Relaxed structures: Pnma CaZrO3(010) on P42/nmc ZrO2(001)

2 cells of CaZrO3(010) on 5 of ZrO2(001), with [10-1] along [120]; the film is strained by +2.0% and −1.4% in the plane and −0.1% along its normal. The learned potential PET-MAD placed the film on the substrate, for up to three pairs of terminations. DFT then relaxed up to 6 Å on each side of the interface, with the rest of the substrate held and the rest of the film rigid, and the same atoms of each slab alone.

The interface (20 Ca, 130 O and 55 Zr atoms), relaxed in r2SCAN+rVV10:
205
Lattice="3.5958 7.1917 0 -7.1917 3.5958 0 0 0 51.2" pbc="T T F"
O -5.412 3.603 6.881
O -1.817 3.603 6.881
O 1.779 3.603 6.881
O -1.817 7.199 6.881
O 1.779 7.199 6.881
Zr -1.815 1.804 7.829
Zr -5.41 5.4 7.829
Zr -1.815 5.4 7.829
Zr 1.781 5.4 7.829
Zr -1.815 8.995 7.829
O -3.612 1.808 8.766
O -0.016 1.808 8.766
O -3.612 5.404 8.766
O -0.016 5.404 8.766
O -3.612 9 8.766
O -5.41 3.605 9.498
O -1.815 3.605 9.498
O 1.781 3.605 9.498
O -1.815 7.201 9.498
O 1.781 7.201 9.498
Zr -3.615 3.597 10.469
Zr -0.019 3.597 10.469
Zr -3.615 7.193 10.469
Zr -0.019 7.193 10.469
Zr 3.577 7.193 10.469
O -0.006 1.799 11.474
O -3.602 5.395 11.474
O -0.006 5.395 11.474
O -3.602 8.991 11.474
O -0.006 8.991 11.474
O -5.395 3.596 12.079
O -1.799 3.596 12.079
O 1.796 3.596 12.079
O -1.8 7.192 12.079
O 1.796 7.192 12.079
Zr -1.798 1.798 13.088
Zr -5.394 5.394 13.088
Zr -1.798 5.394 13.088
Zr 1.798 5.394 13.088
Zr -1.798 8.99 13.088
O -3.596 1.798 14.129
O 0 1.798 14.129
O -3.596 5.394 14.129
O 0 5.394 14.129
O -3.596 8.99 14.129
O -5.394 3.596 14.648
O -1.798 3.596 14.648
O 1.798 3.596 14.648
O -1.798 7.192 14.648
O 1.798 7.192 14.648
Zr 0 0 15.689
Zr -3.596 3.596 15.689
Zr 0 3.596 15.689
Zr -3.596 7.192 15.689
Zr 0 7.192 15.689
O -3.596 1.798 16.73
O 0 1.798 16.73
O -3.596 5.394 16.73
O 0 5.394 16.73
O -3.596 8.99 16.73
O -5.394 3.596 17.248
O -1.798 3.596 17.248
O 1.798 3.596 17.248
O -1.798 7.192 17.248
O 1.798 7.192 17.248
Zr -1.798 1.798 18.289
Zr -5.394 5.394 18.289
Zr -1.798 5.394 18.289
Zr 1.798 5.394 18.289
Zr -1.798 8.99 18.289
O -3.592 5.394 19.284
O -3.603 8.85 19.254
O 0.021 8.967 19.33
O -0.013 1.783 19.382
O -0.009 5.418 19.364
O -1.788 3.597 19.78
O -1.778 7.178 19.822
O -5.426 3.564 19.87
O 1.738 3.593 19.914
O 1.831 7.15 19.914
Zr -3.599 7.181 20.844
Zr -3.557 3.616 20.853
Zr -0.074 3.667 20.928
Zr -0.007 7.178 20.854
Zr 0.043 0.203 20.987
O -3.948 5.374 21.734
O -3.554 9.031 21.825
O -0.108 8.97 21.915
O 0.142 5.426 22.028
O 0.094 1.986 22.064
O -1.955 3.769 22.297
O -1.863 7.014 22.367
O -5.608 3.598 22.602
O 1.893 7.429 22.555
O -5.222 7.268 22.682
Zr 2.032 5.554 23.31
Zr -5.248 5.401 23.432
Zr -1.818 8.842 23.367
Zr -2.122 2.071 23.597
Zr -1.448 5.465 23.78
O -3.861 2.44 24.393
O -3.408 5.155 24.384
O -0.962 3.524 24.526
O 0.552 5.779 24.645
O -3.539 9.087 24.558
O -1.553 7.28 24.944
O -5.995 5.314 25.39
O -1.709 1.084 25.607
Zr -0.478 2.794 26.375
Zr -4.125 4.593 26.365
Zr -2.637 8.242 26.413
Zr 1.298 6.438 26.477
O -3.786 6.611 26.581
O -5.055 2.749 26.932
O -2.316 3.834 26.937
O 0.456 4.485 27.007
O -4.223 9.367 27.194
O -0.616 2.045 28.325
Ca -3.247 2.115 28.344
O 0.595 6.984 28.282
O -4.68 4.993 28.402
Ca -1.32 5.439 28.395
Ca -4.922 7.345 28.443
O -2.244 7.642 28.402
Ca -6.594 3.638 28.516
O -2.277 4.007 29.932
O 0.559 4.414 29.931
O -4.78 2.601 30.016
O -4.083 9.414 30.01
Zr -0.665 2.751 30.36
Zr -4.248 4.573 30.391
Zr 1.129 6.367 30.383
Zr -2.429 8.157 30.383
O -1.912 1.146 30.82
O -6.231 5.117 30.829
O -3.716 6.555 30.794
O -0.822 6.895 30.872
Ca -0.029 0.041 32.37
O -0.621 3.421 32.371
O -3.847 4.061 32.37
Ca -1.827 5.434 32.37
O 1.547 5.859 32.37
Ca -5.381 7.123 32.37
O -2.419 8.815 32.371
Ca 0.013 8.921 32.37
O -1.921 1.157 33.916
O -6.236 5.104 33.924
O -3.719 6.551 33.916
O -0.842 6.901 33.924
Zr -0.661 2.773 34.368
Zr -4.256 4.572 34.368
Zr 1.138 6.37 34.368
Zr -2.459 8.167 34.368
O -4.799 2.594 34.822
O -2.278 4.037 34.815
O 0.594 4.392 34.822
O -4.075 9.431 34.815
Ca -3.134 2.021 36.366
O -0.7 2.126 36.366
Ca -6.684 3.708 36.365
O -4.662 5.083 36.366
Ca -1.291 5.506 36.365
O 0.731 6.881 36.366
Ca -4.931 7.415 36.366
O -2.498 7.519 36.366
O -4.797 2.593 37.912
O -2.276 4.038 37.917
O 0.597 4.391 37.912
O -4.074 9.432 37.917
Zr -0.66 2.773 38.363
Zr -4.255 4.572 38.364
Zr 1.139 6.37 38.364
Zr -2.458 8.166 38.363
O -1.919 1.158 38.817
O -6.233 5.106 38.81
O -3.717 6.551 38.817
O -0.839 6.904 38.81
Ca -0.022 0.025 40.337
O -0.626 3.419 40.344
O -3.842 4.075 40.344
Ca -1.82 5.419 40.337
O 1.552 5.872 40.344
Ca -5.394 7.152 40.339
O -2.424 8.812 40.344
Ca 0 8.95 40.339
O -2.035 1.19 41.981
O -6.304 5.013 41.978
O -3.833 6.584 41.981
O -0.91 6.811 41.978
Zr -0.662 2.798 42.384
Zr -4.242 4.548 42.385
Zr 1.152 6.346 42.385
Zr -2.46 8.191 42.384
O -4.724 2.539 42.772
O -2.254 4.114 42.776
O 0.67 4.337 42.772
O -4.052 9.508 42.776
Ca -3.017 1.792 44.129
Ca -6.731 3.941 44.133
Ca -1.337 5.739 44.133
Ca -4.815 7.186 44.129
O -0.777 2.177 44.322
O -4.708 4.976 44.322
O 0.686 6.773 44.322
O -2.575 7.571 44.322

The strained slab of Pnma CaZrO3(010) alone (20 Ca, 60 O and 20 Zr atoms), relaxed in r2SCAN+rVV10:
100
Lattice="3.5958 7.1917 0 -7.1917 3.5958 0 0 0 32" pbc="T T F"
O -1.971 1.159 6.861
O -6.269 5.062 6.861
O -3.769 6.553 6.86
O -0.875 6.86 6.862
Zr -0.622 2.648 7.288
Zr -4.296 4.681 7.287
Zr 1.098 6.479 7.287
Zr -2.42 8.041 7.288
O -4.994 2.633 7.634
O -2.409 3.868 7.636
O 0.4 4.43 7.634
O -4.207 9.262 7.636
Ca -3.201 2.069 9.057
Ca -6.706 3.596 9.059
Ca -1.313 5.394 9.059
Ca -4.999 7.463 9.057
O -0.662 2.095 9.194
O -4.66 5.1 9.194
O 0.734 6.897 9.194
O -2.46 7.489 9.194
O -4.817 2.595 10.711
O -2.289 4.004 10.718
O 0.577 4.393 10.711
O -4.087 9.398 10.719
Zr -0.672 2.762 11.202
Zr -4.269 4.558 11.202
Zr 1.124 6.356 11.202
Zr -2.47 8.156 11.202
O -1.872 1.128 11.677
O -6.209 5.145 11.677
O -3.67 6.521 11.677
O -0.816 6.943 11.678
Ca -0.03 0.039 13.178
O -0.622 3.42 13.178
O -3.848 4.059 13.178
Ca -1.828 5.433 13.178
O 1.545 5.857 13.178
Ca -5.382 7.122 13.177
O -2.42 8.814 13.178
Ca 0.011 8.919 13.177
O -1.922 1.156 14.723
O -6.237 5.102 14.731
O -3.72 6.549 14.723
O -0.843 6.9 14.731
Zr -0.663 2.771 15.175
Zr -4.257 4.571 15.176
Zr 1.136 6.368 15.176
Zr -2.461 8.165 15.175
O -4.801 2.592 15.629
O -2.279 4.036 15.622
O 0.593 4.39 15.629
O -4.077 9.43 15.622
Ca -3.135 2.02 17.173
O -0.701 2.124 17.173
Ca -6.686 3.706 17.173
O -4.664 5.082 17.173
Ca -1.292 5.504 17.173
O 0.73 6.88 17.173
Ca -4.933 7.413 17.173
O -2.499 7.518 17.173
O -4.798 2.591 18.719
O -2.278 4.037 18.724
O 0.596 4.389 18.719
O -4.076 9.43 18.724
Zr -0.662 2.771 19.171
Zr -4.257 4.57 19.171
Zr 1.137 6.368 19.171
Zr -2.46 8.165 19.171
O -1.921 1.156 19.625
O -6.234 5.104 19.618
O -3.719 6.55 19.625
O -0.841 6.902 19.618
Ca -0.024 0.024 21.144
Ca -1.822 5.417 21.144
Ca -5.395 7.151 21.146
Ca -0.001 8.948 21.146
O -0.627 3.417 21.152
O -3.843 4.073 21.151
O 1.551 5.871 21.151
O -2.425 8.811 21.152
O -2.036 1.188 22.788
O -6.305 5.012 22.785
O -3.834 6.582 22.788
O -0.911 6.809 22.785
Zr -0.663 2.796 23.191
Zr -4.243 4.546 23.192
Zr 1.151 6.344 23.192
Zr -2.461 8.19 23.191
O -4.725 2.537 23.579
O -2.256 4.112 23.584
O 0.669 4.335 23.579
O -4.054 9.506 23.584
Ca -3.018 1.79 24.936
Ca -6.732 3.94 24.94
Ca -1.338 5.737 24.94
Ca -4.816 7.184 24.936
O -0.779 2.176 25.13
O -4.71 4.974 25.129
O 0.684 6.772 25.129
O -2.577 7.569 25.13

The interface (20 Ca, 130 O and 55 Zr atoms), relaxed in r2SCAN+rVV10:
205
Lattice="3.5958 7.1917 0 -7.1917 3.5958 0 0 0 51.2" pbc="T T F"
O -5.412 3.603 6.724
O -1.817 3.603 6.724
O 1.779 3.603 6.724
O -1.817 7.199 6.724
O 1.779 7.199 6.724
Zr -1.815 1.804 7.672
Zr -5.41 5.4 7.672
Zr -1.815 5.4 7.672
Zr 1.781 5.4 7.672
Zr -1.815 8.995 7.672
O -3.612 1.808 8.609
O -0.016 1.808 8.609
O -3.612 5.404 8.609
O -0.016 5.404 8.609
O -3.612 9 8.609
O -5.41 3.605 9.341
O -1.815 3.605 9.341
O 1.781 3.605 9.341
O -1.815 7.201 9.341
O 1.781 7.201 9.341
Zr -3.615 3.597 10.311
Zr -0.019 3.597 10.311
Zr -3.615 7.193 10.311
Zr -0.019 7.193 10.311
Zr 3.577 7.193 10.311
O -0.006 1.799 11.316
O -3.602 5.395 11.316
O -0.006 5.395 11.316
O -3.602 8.991 11.316
O -0.006 8.991 11.316
O -5.395 3.596 11.921
O -1.799 3.596 11.921
O 1.796 3.596 11.921
O -1.8 7.192 11.921
O 1.796 7.192 11.921
Zr -1.798 1.798 12.931
Zr -5.394 5.394 12.931
Zr -1.798 5.394 12.931
Zr 1.798 5.394 12.931
Zr -1.798 8.99 12.931
O -3.596 1.798 13.972
O 0 1.798 13.972
O -3.596 5.394 13.972
O 0 5.394 13.972
O -3.596 8.99 13.972
O -5.394 3.596 14.49
O -1.798 3.596 14.49
O 1.798 3.596 14.49
O -1.798 7.192 14.49
O 1.798 7.192 14.49
Zr 0 0 15.531
Zr -3.596 3.596 15.531
Zr 0 3.596 15.531
Zr -3.596 7.192 15.531
Zr 0 7.192 15.531
O -3.596 1.798 16.572
O 0 1.798 16.572
O -3.596 5.394 16.572
O 0 5.394 16.572
O -3.596 8.99 16.572
O -5.394 3.596 17.091
O -1.798 3.596 17.091
O 1.798 3.596 17.091
O -1.798 7.192 17.091
O 1.798 7.192 17.091
Zr -1.798 1.798 18.132
Zr -5.394 5.394 18.132
Zr -1.798 5.394 18.132
Zr 1.798 5.394 18.132
Zr -1.798 8.99 18.132
O -0.01 1.85 19.125
O -3.579 5.444 19.137
O -3.604 9.123 19.109
O -3.592 1.887 19.154
O -0.006 5.436 19.168
O -5.403 3.658 19.698
O -5.368 7.233 19.669
O -1.806 7.263 19.742
O 1.76 7.273 19.834
O -1.792 3.683 19.918
Zr 0.015 0.034 20.74
Zr 0.105 3.675 20.742
Zr -3.656 3.556 20.753
Zr -3.611 7.087 20.777
Zr -0.042 7.173 20.779
O -0.011 1.877 21.672
O -3.816 5.31 21.68
O -3.676 8.976 21.661
O 0.211 5.452 21.77
O -0.074 8.968 21.794
O 1.805 3.616 22.337
O -5.558 3.548 22.355
O -1.937 6.957 22.413
O 1.896 7.329 22.949
Zr -1.848 8.853 23.146
O -1.963 3.675 23.21
Zr -5.623 5.402 23.198
Zr 1.852 5.398 23.397
Zr -1.955 5.508 23.986
Zr -2 1.873 24.086
O -3.986 5.314 24.329
O -3.485 8.74 24.257
O 0.069 2.081 24.48
O 0.176 5.362 24.523
O -0.476 8.395 24.479
O -2.33 2.323 26.054
O -2.002 5.657 26.054
Ca -0.282 3.627 26.184
Ca 0.654 6.956 26.264
O 2.909 7.054 26.315
O -4.979 7.546 26.334
Ca -2.942 8.748 26.409
Ca -4.377 5.354 26.495
O -5.14 3.463 27.557
O -1.081 7.876 27.643
O 0.609 2.426 27.906
O 0.282 5.362 27.856
Zr -0.002 0.471 28.062
Zr -3.435 2.336 28.06
Zr -1.654 5.92 28.23
Zr 1.906 4.099 28.308
O -2.271 3.973 28.573
O -3.661 6.393 28.588
O -1.922 1.048 28.679
O -3.983 9.243 28.703
O -4.067 2.363 30.104
Ca -0.798 2.844 30.134
O 1.155 4.113 30.248
O -6.599 4.403 30.186
Ca -4.295 4.747 30.201
O -1.199 6.386 30.174
Ca 1.143 6.583 30.217
Ca -2.499 8.439 30.242
O -1.882 1.039 31.728
O -2.234 3.921 31.72
O -3.68 6.432 31.728
O -4.032 9.315 31.72
Zr 0.101 0.504 32.172
Zr -3.495 2.304 32.173
Zr 1.899 4.101 32.173
Zr -1.697 5.898 32.172
O 0.642 2.48 32.627
O -5.11 3.565 32.619
O 0.284 5.363 32.619
O -1.155 7.874 32.627
O -2.842 2.285 34.17
Ca -0.815 3.469 34.17
Ca -4.527 5.236 34.17
O -2.192 5.479 34.17
Ca 0.867 7.034 34.17
O 3.202 7.277 34.17
O -4.64 7.679 34.17
Ca -2.613 8.863 34.17
O 0.64 2.482 35.716
O -5.11 3.567 35.722
O 0.284 5.365 35.722
O -1.158 7.875 35.716
Zr 0.1 0.504 36.168
Zr -3.496 2.304 36.168
Zr 1.898 4.102 36.168
Zr -1.698 5.898 36.168
O -1.882 1.042 36.615
O -2.235 3.922 36.622
O -3.68 6.436 36.615
O -4.033 9.316 36.622
O -4.149 2.324 38.166
Ca -0.779 2.934 38.165
O 1.244 4.122 38.166
O -6.597 4.521 38.166
Ca -4.263 4.764 38.166
O -1.203 6.319 38.166
Ca 1.131 6.562 38.166
Ca -2.577 8.328 38.165
O -1.882 1.039 39.719
O -2.234 3.921 39.711
O -3.68 6.432 39.719
O -4.032 9.315 39.711
Zr -3.497 2.283 40.15
Zr 1.897 4.081 40.15
Zr 0.108 0.489 40.151
Zr -1.69 5.883 40.151
O 0.644 2.471 40.633
O -5.112 3.552 40.624
O 0.282 5.35 40.624
O -1.154 7.865 40.633
O -2.833 2.289 42.156
O -2.22 5.485 42.156
O 3.173 7.283 42.156
O -4.631 7.683 42.156
Ca -0.745 3.443 42.282
Ca -4.582 5.162 42.28
Ca 0.812 6.96 42.28
Ca -2.543 8.836 42.282
O 0.78 2.353 43.722
O -5.153 3.371 43.717
O 0.241 5.169 43.717
O -1.017 7.747 43.722
Zr -0.017 0.465 44.064
Zr -3.38 2.342 44.065
Zr 2.014 4.14 44.065
Zr -1.815 5.858 44.064
O -1.899 0.971 44.471
O -2.179 3.875 44.478
O -3.697 6.365 44.471
O -3.977 9.268 44.478

The strained slab of Pnma CaZrO3(010) alone (20 Ca, 60 O and 20 Zr atoms), relaxed in r2SCAN+rVV10:
100
Lattice="3.5958 7.1917 0 -7.1917 3.5958 0 0 0 32" pbc="T T F"
O -2.895 2.188 6.874
O -2.108 5.448 6.873
O 3.286 7.243 6.873
O -4.696 7.577 6.873
Ca -1.067 3.431 7.061
Ca -4.315 5.341 7.06
Ca 1.077 7.142 7.062
Ca -2.869 8.82 7.06
O 0.549 2.51 8.416
O -5.06 3.638 8.416
O 0.333 5.433 8.413
O -1.246 7.904 8.411
Zr 0.123 0.518 8.808
Zr -3.524 2.301 8.808
Zr 1.869 4.097 8.808
Zr -1.674 5.914 8.808
O -2.15 3.857 9.216
O -3.706 6.335 9.218
O 1.686 8.132 9.217
O -3.948 9.249 9.215
O -4.138 2.323 10.84
Ca -0.755 2.929 10.846
O 1.255 4.122 10.84
O -6.593 4.504 10.84
O -1.198 6.304 10.84
Ca -2.554 8.323 10.847
Ca -4.267 4.754 10.85
Ca 1.127 6.553 10.852
O -1.879 1.03 12.383
O -2.232 3.913 12.375
O -3.677 6.424 12.383
O -4.03 9.306 12.375
Zr 0.103 0.496 12.827
Zr -3.492 2.295 12.828
Zr 1.901 4.093 12.828
Zr -1.695 5.889 12.827
O 0.645 2.472 13.281
O -5.107 3.557 13.274
O 0.287 5.355 13.274
O -1.153 7.865 13.281
O -2.84 2.277 14.825
Ca -0.813 3.461 14.825
Ca -4.524 5.228 14.825
O -2.19 5.47 14.825
Ca 0.869 7.026 14.825
O 3.204 7.268 14.825
O -4.637 7.671 14.825
Ca -2.611 8.854 14.825
O 0.643 2.473 16.371
O -5.107 3.559 16.376
O 0.286 5.357 16.376
O -1.155 7.867 16.371
Zr 0.102 0.496 16.823
Zr -3.493 2.296 16.823
Zr 1.901 4.094 16.823
Zr -1.696 5.89 16.823
O -1.879 1.034 17.27
O -2.232 3.914 17.276
O -3.677 6.428 17.27
O -4.03 9.308 17.276
O -4.147 2.316 18.821
Ca -0.776 2.926 18.82
O 1.247 4.114 18.821
O -6.594 4.513 18.821
Ca -4.26 4.756 18.82
O -1.2 6.311 18.821
Ca 1.134 6.554 18.82
Ca -2.574 8.32 18.82
O -1.879 1.03 20.374
O -2.232 3.913 20.366
O -3.677 6.424 20.374
O -4.03 9.306 20.366
Zr 0.111 0.481 20.805
Zr -3.494 2.275 20.805
Zr 1.9 4.072 20.805
Zr -1.687 5.875 20.805
O 0.647 2.463 21.288
O -5.109 3.543 21.279
O 0.285 5.341 21.279
O -1.151 7.857 21.288
O -2.831 2.281 22.811
O -2.218 5.476 22.811
O 3.176 7.274 22.811
O -4.628 7.675 22.811
Ca -0.742 3.434 22.937
Ca -4.579 5.154 22.934
Ca 0.814 6.952 22.934
Ca -2.54 8.828 22.937
O 0.783 2.345 24.377
O -5.151 3.362 24.372
O 0.243 5.16 24.372
O -1.015 7.739 24.377
Zr -0.014 0.457 24.718
Zr -3.377 2.333 24.719
Zr 2.017 4.131 24.719
Zr -1.812 5.85 24.718
O -1.896 0.963 25.126
O -2.177 3.867 25.133
O -3.694 6.357 25.126
O -3.975 9.26 25.133
